Relaxed surfaces of Cu2Ga2TeS3 (C2)

Miller indices refer to the conventional cell with roughly a = 12.2 Å, b = 5.5 Å, c = 5.5 Å, beta = 116.4°. A slab's termination, or an adsorbate's site, needn't be the most stable one. Unless it was free, the lattice is the bulk crystal's, which may come from another functional.

A (101) slab with H added as an adsorbate (8 Cu, 8 Ga, 1 H, 12 S and 4 Te atoms, net moment 1 μB), relaxed in r2SCAN with the first 16 atoms held:
33
Lattice="5.4822 0 0 0 15.4008 0 0 0 20.3065" pbc="T T F"
Te 4.255 13.585 5.589
S 4.177 5.821 5.783
S 4.261 9.78 5.752
S 4.167 2.112 6.057
Ga 3.368 7.9 6.341
Cu 3.089 0.194 6.544
Cu 3.095 11.511 6.531
Ga 3.224 4.031 6.731
Ga 0.111 1.897 7.849
Cu 5.32 5.69 7.791
Te 1.314 7.831 7.848
Cu 5.271 10.005 7.802
Ga 5.454 13.53 7.83
S 1.404 0.051 7.99
S 1.353 3.94 8.005
S 1.405 11.681 8.004
S 4.165 5.953 9.805
S 4.088 9.75 9.827
S 4.115 13.552 9.776
Cu 2.668 4.197 9.918
Te 4.103 2.055 9.968
Ga 2.794 7.812 10.003
Ga 2.715 11.648 9.957
Cu 2.589 15.302 9.992
Cu 0.264 14.011 11.202
Cu 0.319 9.731 11.274
Ga 0.686 2.149 11.485
Ga 0.001 5.96 11.769
S 1.404 7.812 11.788
S 1.511 4.175 11.899
S 1.555 0.2 12.036
Te 1.367 11.828 12.128
H 4.524 6.016 12.975

A (101) slab with H added as an adsorbate (8 Cu, 8 Ga, 1 H, 12 S and 4 Te atoms, net moment 1 μB), relaxed in r2SCAN with the first 16 atoms held:
33
Lattice="5.4822 0 0 0 15.4008 0 0 0 20.3065" pbc="T T F"
Te 4.255 13.585 5.589
S 4.177 5.821 5.783
S 4.261 9.78 5.752
S 4.167 2.112 6.057
Ga 3.368 7.9 6.341
Cu 3.089 0.194 6.544
Cu 3.095 11.511 6.531
Ga 3.224 4.031 6.731
Ga 0.111 1.897 7.849
Cu 5.32 5.69 7.791
Te 1.314 7.831 7.848
Cu 5.271 10.005 7.802
Ga 5.454 13.53 7.83
S 1.404 0.051 7.99
S 1.353 3.94 8.005
S 1.405 11.681 8.004
H 1.629 5.702 9.841
S 4.14 9.834 9.823
S 4.125 13.602 9.775
S 4.202 5.997 9.878
Te 4.072 2.131 9.982
Ga 2.855 7.946 10.027
Ga 2.715 11.72 9.971
Cu 2.591 15.343 9.993
Cu 2.587 4.287 10.125
Ga 0.667 5.911 11.103
Cu 0.295 13.905 11.239
Cu 0.343 9.743 11.289
Ga 0.631 2.105 11.544
S 1.493 7.896 11.875
S 1.528 0.165 12.023
Te 1.46 11.807 12.189
S 1.407 4.056 12.289

A (101) slab (8 Cu, 8 Ga, 12 S and 4 Te atoms), relaxed in r2SCAN with the first 16 atoms held:
32
Lattice="5.4822 0 0 0 15.4008 0 0 0 20.3065" pbc="T T F"
Te 4.255 13.585 5.589
S 4.177 5.821 5.783
S 4.261 9.78 5.752
S 4.167 2.112 6.057
Ga 3.368 7.9 6.341
Cu 3.089 0.194 6.544
Cu 3.095 11.511 6.531
Ga 3.224 4.031 6.731
Ga 0.111 1.897 7.849
Cu 5.32 5.69 7.791
Te 1.314 7.831 7.848
Cu 5.271 10.005 7.802
Ga 5.454 13.53 7.83
S 1.404 0.051 7.99
S 1.353 3.94 8.005
S 1.405 11.681 8.004
S 4.096 5.906 9.803
S 4.146 9.798 9.816
S 4.147 13.569 9.803
Te 4.051 2.021 9.957
Cu 2.564 4.169 10.019
Ga 2.857 7.95 9.955
Ga 2.714 11.719 9.978
Cu 2.532 15.244 10.004
Ga 0.496 5.809 11.062
Cu 0.347 9.649 11.261
Cu 0.353 13.738 11.277
Ga 0.623 1.948 11.463
S 1.431 7.731 11.743
S 1.434 4.023 12.03
S 1.516 0.069 12.055
Te 1.512 11.661 12.217

A (101) slab (8 Cu, 8 Ga, 12 S and 4 Te atoms), relaxed in HSE06+D4 with the first 16 atoms held:
32
Lattice="5.4822 0 0 0 15.4008 0 0 0 20.3065" pbc="T T F"
Te 4.255 13.585 5.589
S 4.177 5.821 5.783
S 4.261 9.78 5.752
S 4.167 2.112 6.057
Ga 3.368 7.9 6.341
Cu 3.089 0.194 6.544
Cu 3.095 11.511 6.531
Ga 3.224 4.031 6.731
Ga 0.111 1.897 7.849
Cu 5.32 5.69 7.791
Te 1.314 7.831 7.848
Cu 5.271 10.005 7.802
Ga 5.454 13.53 7.83
S 1.404 0.051 7.99
S 1.353 3.94 8.005
S 1.405 11.681 8.004
S 4.072 5.955 9.784
S 4.117 9.813 9.807
S 4.163 13.564 9.774
Te 4.056 2.036 9.921
Ga 2.836 7.987 9.933
Ga 2.709 11.745 9.948
Cu 2.613 4.156 9.995
Cu 2.556 15.239 9.989
Ga 0.432 5.868 11.05
Cu 0.33 9.734 11.261
Cu 0.359 13.785 11.283
Ga 0.604 2.003 11.423
S 1.427 7.741 11.715
S 1.545 0.176 12.041
S 1.384 4.087 11.98
Te 1.567 11.713 12.197

A (101) slab with H added as an adsorbate (8 Cu, 8 Ga, 1 H, 12 S and 4 Te atoms, net moment 1 μB), relaxed in HSE06+D4 with the first 16 atoms held:
33
Lattice="5.4822 0 0 0 15.4008 0 0 0 20.3065" pbc="T T F"
Te 4.255 13.585 5.589
S 4.177 5.821 5.783
S 4.261 9.78 5.752
S 4.167 2.112 6.057
Ga 3.368 7.9 6.341
Cu 3.089 0.194 6.544
Cu 3.095 11.511 6.531
Ga 3.224 4.031 6.731
Ga 0.111 1.897 7.849
Cu 5.32 5.69 7.791
Te 1.314 7.831 7.848
Cu 5.271 10.005 7.802
Ga 5.454 13.53 7.83
S 1.404 0.051 7.99
S 1.353 3.94 8.005
S 1.405 11.681 8.004
S 4.171 5.992 9.799
S 4.047 9.758 9.824
S 4.113 13.524 9.757
Te 4.106 2.091 9.944
Cu 2.665 4.243 9.92
Ga 2.699 11.637 9.9
Ga 2.78 7.819 9.975
Cu 2.629 15.329 9.968
Cu 0.197 14.145 11.169
Cu 0.304 9.756 11.256
Ga 0.676 2.2 11.445
Ga 5.475 6 11.746
S 1.415 7.833 11.767
S 1.496 4.205 11.904
S 1.557 0.264 12.023
Te 1.321 11.903 12.052
H 4.524 6.064 12.964

A (11-1) slab (6 Cu, 6 Ga, 9 S and 3 Te atoms), relaxed in r2SCAN+rVV10 with the first 8 atoms held:
24
Lattice="6.6387 0 0 -2.1711 6.3241 0 0 0 24.1559" pbc="T T F"
Cu -0.325 6.25 11.001
S 3.954 0.817 11.19
S -0.455 3.956 11.211
Ga 4.013 3.143 11.325
Te 0.597 0.731 13.067
Ga 0.679 3.293 13.136
Cu 2.653 6.242 13.128
S 2.881 3.964 13.155
S -0.35 4.034 7.067
S 4.003 0.761 7.39
Cu 4.539 2.916 7.735
Ga -0.128 6.038 7.927
Cu 0.298 3.291 9.128
S 0.654 0.927 9.245
Te 2.797 3.93 9.216
Ga 5.125 0.161 9.291
S -0.475 3.969 15.015
S 3.965 0.839 15.052
Cu 3.901 3.268 15.138
Ga -0.322 6.276 15.194
Cu 0.865 2.882 16.407
Ga 3.2 5.997 16.407
S 0.656 0.722 16.969
Te 2.921 3.78 17.485

A (110) slab (6 Cu, 6 Ga, 9 S and 3 Te atoms), relaxed in r2SCAN+rVV10 with the first 10 atoms held:
24
Lattice="5.4934 0 0 -2.6888 6.0698 0 0 0 28.2949" pbc="T T F"
Cu 1.312 4.959 11.416
Te 2.805 2.983 12.004
Ga 1.328 1.026 12.753
S 0.071 5.357 13.308
Ga -1.212 3.548 14.023
S 0.058 1.702 14.551
Cu 1.609 5.895 14.942
S 2.849 4.139 15.749
Cu 1.312 2.506 16.291
Te 2.805 0.531 16.879
Te 2.843 5.478 6.966
S 2.794 1.751 8.403
Ga 1.752 3.728 8.387
Ga 1.429 0.026 9.044
S -0.003 4.205 9.702
Cu 4.305 2.269 10.057
S 0.05 0.517 10.863
Ga -1.385 4.663 17.635
S 0.04 2.918 18.177
Ga 4.215 1.135 18.962
S 2.78 5.272 19.446
Cu 1.757 3.151 19.572
Cu 1.529 0.435 20.281
S 3.079 1.812 20.778

A (210) slab (12 Cu, 12 Ga, 18 S and 6 Te atoms), relaxed in r2SCAN+rVV10 with the first 16 atoms held:
48
Lattice="5.4934 0 0 0.1158 15.3849 0 0 0 24.1831" pbc="T T F"
Cu 1.609 2.718 10.976
Te 2.92 12.4 11.114
S 2.849 0.796 11.186
S 2.862 4.621 11.2
S 2.876 8.482 11.179
Ga 1.443 10.307 11.204
Cu 1.427 14.461 11.182
Ga 1.593 6.54 11.284
Cu 4.413 8.475 12.899
Te 0.116 2.773 13.037
Ga 4.132 0.679 13.127
Cu 4.116 4.833 13.105
S 0.16 6.553 13.109
S 0.174 10.378 13.123
S 0.187 14.239 13.102
Ga 4.397 12.297 13.207
S 3.018 8.609 7.003
Te 2.887 0.829 7.061
S 2.958 4.602 7.293
S 2.875 12.251 7.274
Cu 2.225 6.666 7.666
Ga 1.979 10.261 7.935
Ga 1.869 14.134 7.944
Cu 1.719 2.909 7.971
Cu 4.411 12.295 9.028
Te 0.129 6.686 9.148
Cu 3.841 8.594 9.113
Ga 4.09 4.594 9.199
Ga 4.234 0.854 9.312
S 0.021 2.728 9.327
S 0.147 10.365 9.27
S 0.11 14.236 9.32
Te 2.838 8.511 14.928
S 2.85 0.693 15.041
S 2.878 4.552 15.012
Ga 1.446 6.296 15.042
S 2.966 12.368 15.024
Cu 1.41 10.643 15.074
Cu 1.456 14.297 15.062
Ga 1.529 2.62 15.207
Cu 4.661 4.588 16.343
Cu 4.633 0.904 16.391
Ga 4.813 8.45 16.471
Ga 4.671 12.343 16.531
S 0.247 2.751 17.009
S 0.221 6.473 16.978
S 0.25 10.398 17.062
Te 0.399 14.292 17.429

A (20-1) slab (6 Cu, 6 Ga, 9 S and 3 Te atoms), relaxed in r2SCAN+rVV10 with the first 8 atoms held:
24
Lattice="5.4567 0 0 2.7283 6.1044 0 0 0 28.0908" pbc="T T F"
S 6.964 3.672 12.009
Ga 2.959 1.933 12.554
Te 1.41 0 13.218
Ga 5.687 4.172 13.881
S 4.235 2.433 14.426
Cu 5.453 0.647 15.233
S 6.989 4.842 15.657
Cu 2.725 2.934 16.082
S 4.296 0.12 7.322
Te 1.293 2.464 8.01
Ga 2.578 4.595 8.385
Ga 2.883 0.688 8.97
S 4.345 4.938 9.698
Cu 5.598 3.072 10.246
S 4.226 1.299 10.762
Cu 2.695 5.487 11.189
S 1.499 1.161 16.86
Ga 5.631 5.51 17.392
Te 4.151 3.542 18.147
Ga 5.802 1.639 18.829
S 7.028 5.966 19.214
Cu 2.251 3.873 19.77
Cu 2.823 1.048 20.204
S 1.198 2.246 20.831

A (101) slab (12 Cu, 12 Ga, 18 S and 6 Te atoms), relaxed in r2SCAN+rVV10:
48
Lattice="5.4567 0 0 0 15.3549 0 0 0 24.1646" pbc="T T F"
Te 4.277 13.552 6.803
S 4.177 5.802 7.047
S 4.273 9.697 6.977
S 4.222 2.121 7.357
Ga 3.359 7.846 7.629
Cu 3.144 11.457 7.716
Cu 3.152 0.205 7.804
Ga 3.264 4.021 8.062
Cu 5.249 9.937 9.03
Ga 0.05 13.552 9.014
Cu 5.267 5.678 9.078
Te 1.316 7.797 9.149
S 1.406 11.628 9.123
S 1.472 0.049 9.248
Ga 0.197 1.914 9.152
S 1.354 3.969 9.25
Ga 2.873 11.658 10.908
S 4.198 13.538 11.004
Cu 2.673 4.136 11.14
S 4.131 5.929 11.1
S 4.174 9.72 11.073
Te 4.086 2.023 11.183
Ga 2.835 7.863 11.24
Cu 2.662 15.243 11.205
Ga 0.107 5.85 12.925
Cu 5.401 9.578 13.025
Te 1.358 11.691 12.981
Cu 5.39 13.825 12.959
S 1.446 3.994 13.091
S 1.403 7.785 13.064
S 1.469 0.175 13.161
Ga 0.145 2.055 13.257
S 4.082 9.745 14.915
S 4.201 13.664 14.916
S 4.135 2.085 15.041
Te 4.044 5.916 15.015
Ga 2.926 11.799 15.013
Cu 2.521 3.777 15.135
Cu 2.539 8.036 15.086
Ga 2.778 0.161 15.151
Ga 0.535 9.692 16.103
Cu 0.415 2.256 16.449
Cu 0.424 13.508 16.36
Ga 0.631 5.867 16.536
S 1.494 11.592 16.808
S 1.449 7.912 17.117
S 1.545 4.016 17.187
Te 1.548 0.161 17.361

A (30-1) slab (12 Cu, 12 Ga, 18 S and 6 Te atoms), relaxed in r2SCAN+rVV10:
48
Lattice="5.4567 0 0 0 15.5196 0 0 0 24.2507" pbc="T T F"
Te 4.224 5.72 6.929
S 4.277 1.763 7.168
S 4.164 13.66 7.203
S 4.206 9.543 7.383
Cu 4.921 11.631 7.596
Ga 5.215 3.561 7.915
Cu 5.315 15.44 7.896
Ga 5.347 7.731 8.022
Cu 2.916 1.883 8.99
Ga 3.112 13.681 9.149
Cu 2.941 5.648 9.222
Te 1.433 11.679 9.174
S 1.565 3.788 9.288
S 1.71 7.623 9.292
Ga 2.933 9.654 9.294
S 1.61 15.483 9.298
Cu 0.058 7.681 10.876
S 4.357 5.674 11.07
S 4.307 9.619 11.139
Te 4.189 1.863 11.217
S 4.28 13.52 11.191
Ga 0.294 15.309 11.185
Ga 0.352 3.846 11.259
Cu 0.061 11.574 11.322
Cu 2.79 13.471 12.929
Ga 3.08 5.679 12.992
Te 1.461 7.662 13.034
Ga 3.022 9.736 13.066
S 1.552 11.525 13.06
S 1.578 15.426 13.111
S 1.629 3.85 13.18
Cu 2.786 1.844 13.375
S 4.439 1.902 14.959
Cu 0.212 3.877 15.028
S 4.294 5.737 14.963
S 4.339 9.561 14.953
Ga 0.204 15.39 14.956
Ga 0.384 11.363 15.101
Te 4.161 13.365 15.077
Cu 0.187 7.641 15.261
Ga 2.619 1.794 16.228
Ga 2.486 5.964 16.336
Cu 2.587 9.605 16.355
Cu 2.192 13.413 16.654
S 1.477 15.501 16.868
S 1.435 11.385 17.048
S 1.548 7.762 17.082
Te 1.496 3.805 17.322

A (001) slab (6 Cu, 6 Ga, 9 S and 3 Te atoms), relaxed in r2SCAN+rVV10 with the first 10 atoms held:
24
Lattice="5.4567 0 0 2.7283 6.0521 0 0 0 28.449" pbc="T T F"
S 1.507 1.242 11.476
Cu 5.453 2.874 12.051
Te 6.866 4.881 12.722
Cu 2.725 0.837 13.393
S 4.235 2.468 13.969
Ga 2.959 4.272 14.673
S 1.533 0.049 15.183
Ga 5.687 1.878 15.693
S 6.964 3.683 16.398
Cu 5.453 5.314 16.973
Te 1.891 2.563 7.303
Cu 5.54 1.187 8.069
Cu 5.872 3.926 8.822
S 6.882 6.018 9.15
Ga 2.808 1.854 9.623
S 4.227 3.606 10.268
Ga 2.987 5.488 10.799
Te 4.146 1.284 17.651
Cu 2.575 3.204 18.41
S 4.161 4.857 18.821
Ga 5.679 0.664 19.639
Ga 6.021 4.412 20.032
S 1.533 2.423 20.286
S 6.992 5.981 21.221

A (11-1) slab (6 Cu, 6 Ga, 9 S and 3 Te atoms), relaxed in r2SCAN+rVV10 with the first 8 atoms held:
24
Lattice="6.6387 0 0 -2.1711 6.3241 0 0 0 24.1315" pbc="T T F"
Te 2.822 3.931 11.001
Ga 5.075 0.169 11.07
S 0.639 0.839 11.088
Cu 0.411 3.118 11.062
Cu -0.325 6.25 12.806
S 3.954 0.817 12.995
S -0.455 3.956 13.017
Ga 4.013 3.143 13.13
S 2.854 4.058 6.927
Te 0.662 0.758 6.963
Ga 1.058 3.164 7.756
Cu 2.957 6.061 7.806
Cu 3.896 3.202 8.756
S 3.889 0.891 9.211
S -0.542 3.977 9.153
Ga -0.447 6.315 9.205
Te 0.531 0.691 14.869
Ga 0.698 3.237 14.916
S 2.872 3.994 14.963
Cu 2.512 6.312 15.075
Cu 4.277 2.89 16.336
Ga 0.118 6.115 16.458
S -0.348 3.923 16.819
S 4.089 0.812 17.115

A (100) slab (12 Cu, 12 Ga, 18 S and 6 Te atoms), relaxed in r2SCAN+rVV10 with the first 20 atoms held:
48
Lattice="5.4934 0 0 0 10.9134 0 0 0 30.5261" pbc="T T F"
Te 2.805 1.319 12.552
S 0.058 3.924 12.552
Te 2.805 6.775 12.552
S 0.058 9.381 12.552
Ga 4.281 5.226 13.964
Ga 4.281 10.683 13.964
Cu 1.312 2.732 14.053
Cu 1.312 8.189 14.053
S 0.071 1.221 15.258
S 2.849 3.95 15.268
S 0.071 6.678 15.258
S 2.849 9.406 15.268
Cu 1.609 0.004 16.474
Cu 1.609 5.46 16.474
Ga 4.132 2.498 16.562
Ga 4.132 7.955 16.562
S 2.862 1.196 17.974
Te 0.116 4.047 17.974
S 2.862 6.652 17.974
Te 0.116 9.504 17.974
Te 4.911 9.038 7.059
S 3.201 7.2 7.272
Ga 2.413 1.731 8.613
Ga 1.441 8.057 8.556
Cu 4.129 10.738 8.816
Cu 3.792 5.841 8.899
S 2.811 4.008 9.719
S 0.125 1.249 9.77
S 0.153 6.656 9.87
S 2.66 9.441 9.947
Cu 4.284 2.737 10.964
Cu 4.306 8.152 11.04
Ga 1.413 5.15 11.134
Ga 1.227 10.763 11.183
Ga 1.693 8.035 19.343
Ga 1.508 2.422 19.392
Cu 4.106 5.423 19.486
Cu 4.129 0.008 19.562
S 0.26 6.712 20.578
S 2.767 3.927 20.656
S 0.109 1.28 20.807
S 2.795 9.434 20.756
Cu 4.622 3.113 21.628
Cu 4.286 8.01 21.71
Ga 0.507 9.917 21.914
Ga 1.48 5.33 21.969
S 5.214 4.473 23.255
Te 3.504 6.311 23.466

A (100) slab (6 Cu, 6 Ga, 9 S and 3 Te atoms), relaxed in r2SCAN+rVV10:
24
Lattice="5.4567 0 0 0 5.4934 0 0 0 30.5166" pbc="T T F"
S 1.66 2.887 6.843
Cu 0.339 2.291 8.48
Ga 2.547 3.762 8.558
Te 1.353 0.199 9.732
S 4.214 2.93 9.906
Ga 2.961 1.523 11.249
Cu 0.06 4.177 11.338
S 1.519 2.857 12.528
S 4.234 0.138 12.571
Ga 0.223 1.455 13.842
Cu 2.701 4.405 13.763
S 1.515 0.174 15.258
Te 4.13 2.92 15.258
Ga 0.223 4.386 16.675
Cu 2.701 1.436 16.754
S 4.234 0.209 17.945
S 1.519 2.983 17.989
Cu 0.06 1.663 19.178
Ga 2.961 4.318 19.268
S 4.214 2.911 20.61
Te 1.353 0.148 20.784
Ga 2.547 2.079 21.959
Cu 0.339 3.55 22.036
S 1.66 2.954 23.674

A (20-1) slab (10 Cu, 10 Ga, 15 S and 5 Te atoms), relaxed in r2SCAN+rVV10 with the first 16 atoms held:
40
Lattice="5.4567 0 0 2.7283 6.1044 0 0 0 37.8494" pbc="T T F"
S 4.235 2.433 14.426
Cu 5.453 0.647 15.233
S 6.989 4.842 15.657
Cu 2.725 2.934 16.082
S 1.507 1.148 16.889
Ga 5.687 5.513 17.434
Te 4.138 3.581 18.097
Ga 5.687 1.648 18.76
S 6.964 6.013 19.305
Cu 2.725 4.227 20.112
S 1.533 2.319 20.537
Cu 2.725 0.41 20.961
S 4.235 4.729 21.768
Ga 5.687 2.989 22.313
Te 4.138 1.057 22.976
Ga 2.959 5.229 23.639
S 4.312 0.106 7.327
Te 1.308 2.45 8.006
Ga 2.59 4.58 8.392
Ga 2.895 0.675 8.972
S 4.358 4.927 9.705
Cu 5.61 3.057 10.24
S 4.237 1.287 10.764
Cu 2.711 5.479 11.2
S 6.982 3.653 11.998
Ga 2.976 1.933 12.557
Te 1.412 0.012 13.231
Ga 5.686 4.167 13.868
S 6.965 3.496 24.184
Cu 2.701 1.697 24.983
S 4.258 5.884 25.416
Cu 5.505 4.011 25.876
S 4.233 2.229 26.601
Ga 5.636 0.476 27.14
Te 6.897 4.615 27.932
Ga 3.092 2.7 28.578
S 1.581 0.928 28.96
Cu 4.974 4.941 29.533
Cu 5.561 2.107 29.955
S 3.935 3.302 30.587

A (11-1) slab (10 Cu, 10 Ga, 15 S and 5 Te atoms), relaxed in r2SCAN+rVV10 with the first 16 atoms held:
40
Lattice="6.6387 0 0 -2.1711 6.3241 0 0 0 31.874" pbc="T T F"
Cu -0.325 6.25 12.806
S 3.954 0.817 12.995
S -0.455 3.956 13.017
Ga 4.013 3.143 13.13
Te 0.597 0.731 14.873
Ga 0.679 3.293 14.941
Cu 2.653 6.242 14.933
S 2.881 3.964 14.96
Cu 4.089 3.05 16.678
S 3.958 0.756 16.888
S -0.442 3.941 16.866
Ga -0.383 6.267 17.002
Te 2.84 3.855 18.744
Ga 5.092 0.093 18.812
S 0.656 0.763 18.831
Cu 0.429 3.042 18.804
Te 0.676 0.735 6.935
S 2.864 4.048 6.919
Ga 1.078 3.135 7.747
Cu 2.973 6.049 7.801
Cu 3.909 3.184 8.746
S -0.521 3.943 9.15
S 3.901 0.881 9.204
Ga -0.424 6.28 9.167
S 0.655 0.8 11.04
Te 2.835 3.941 10.986
Ga 5.073 0.183 11.086
Cu 0.426 3.083 11.083
Cu -0.313 6.18 20.562
S 3.975 0.759 20.744
S -0.426 3.877 20.738
Ga 4.041 3.091 20.883
Te 0.55 0.621 22.619
Ga 0.722 3.168 22.647
S 2.893 3.929 22.714
Cu 2.533 6.244 22.823
Cu 4.295 2.815 24.079
Ga 0.138 6.043 24.203
S -0.326 3.85 24.551
S 4.108 0.741 24.863

A (11-1) slab (10 Cu, 10 Ga, 15 S and 5 Te atoms), relaxed in r2SCAN+rVV10 with the first 16 atoms held:
40
Lattice="6.6387 0 0 -2.1711 6.3241 0 0 0 31.8984" pbc="T T F"
Te 0.597 0.731 13.067
Ga 0.679 3.293 13.136
Cu 2.653 6.242 13.128
S 2.881 3.964 13.155
Cu 4.089 3.05 14.873
S 3.958 0.756 15.083
S -0.442 3.941 15.061
Ga -0.383 6.267 15.196
Te 2.84 3.855 16.939
Ga 5.092 0.093 17.007
S 0.656 0.763 17.026
Cu 0.429 3.042 16.999
Cu -0.307 6.174 18.744
S 3.972 0.741 18.932
S -0.438 3.88 18.954
Ga 4.031 3.067 19.068
S -0.371 4.05 7.064
S 3.988 0.765 7.401
Cu 4.524 2.92 7.731
Ga -0.14 6.042 7.949
Cu 0.267 3.343 9.139
S 0.623 0.961 9.224
Te 2.78 3.929 9.211
Ga 5.11 0.159 9.298
Cu -0.351 6.289 10.919
S 3.955 0.806 11.212
S -0.494 3.97 11.226
Ga 3.983 3.128 11.325
Te 0.639 0.644 20.804
Ga 0.691 3.204 20.862
S 2.899 3.867 20.941
Cu 2.69 6.155 20.861
S 3.999 0.746 22.794
S -0.448 3.88 22.755
Cu 3.943 3.163 22.911
Ga -0.293 6.189 22.937
Cu 0.891 2.791 24.147
Ga 3.23 5.907 24.16
S 0.688 0.632 24.716
Te 2.938 3.694 25.242
